Relaxed crystal structures

Cu3Zn(OH)6Cl2 (P-3m1), relaxed in r2SCAN+rVV10:
{"group": "P-3m1", "cell": {"a": 6.234, "c": 5.693}, "sites": [["Cu", "3e", 0.5, 0, 0], ["Zn", "1a", 0, 0, 0], ["O", "6i", 0.1769, 0.8231, 0.1566], ["H", "6i", 0.1979, 0.8021, 0.3232], ["Cl", "2d", "1/3", "2/3", 0.6292]]}

Cu3Zn(OH)6Cl2 (R-3m), relaxed in r2SCAN+rVV10:
{"group": "R-3m", "cell": {"a": 6.823, "c": 13.867}, "sites": [["Cu", "9d", 0.5, 0, 0.5], ["Zn", "3a", 0, 0, 0], ["O", "18h", 0.1272, 0.2544, 0.1064], ["H", "18h", 0.2026, 0.4052, 0.0774], ["Cl", "6c", 0, 0, 0.3101]]}

Cu(OH)Cl (P21/c), relaxed in r2SCAN+rVV10:
{"group": "P2_1/c", "cell": {"a": 6.195, "b": 6.6, "c": 5.539, "beta": 117.84}, "sites": [["Cu", "4e", 0.0283, 0.1167, 0.2795], ["Cl", "4e", 0.3151, 0.0895, 0.1338], ["O", "4e", 0.8792, 0.1468, 0.5318], ["H", "4e", 0.7013, 0.1603, 0.4364]]}

PbCuO2 (Imma), relaxed in r2SCAN+rVV10:
{"group": "Imma", "cell": {"a": 8.666, "b": 5.373, "c": 4.785}, "sites": [["Pb", "4e", 0, 0.25, 0.7626], ["Cu", "4c", 0.25, 0.25, 0.25], ["O", "8f", 0.3365, 0, 0]]}

Cu2ZnO3 (F222), relaxed in r2SCAN+rVV10:
{"group": "F222", "cell": {"a": 4.04, "b": 4.303, "c": 15.176}, "sites": [["Cu", "8g", 0, 0, 0.3333], ["Zn", "4a", 0, 0, 0], ["O", "4d", 0.25, 0.25, 0.75], ["O", "8h", 0.25, 0.25, 0.583]]}

Li2CuO2 (Immm), relaxed in r2SCAN+rVV10:
{"group": "Immm", "cell": {"a": 3.642, "b": 2.853, "c": 9.229}, "sites": [["Cu", "2b", 0, 0.5, 0.5], ["O", "4i", 0, 0, 0.3563], ["Li", "4j", 0.5, 0, 0.2894]]}

Cu2ZnO3 (F222), relaxed in r2SCAN:
{"group": "F222", "cell": {"a": 4.103, "b": 4.283, "c": 15.181}, "sites": [["Cu", "8g", 0, 0, 0.3334], ["Zn", "4a", 0, 0, 0], ["O", "4d", 0.25, 0.25, 0.75], ["O", "8h", 0.25, 0.25, 0.5829]]}
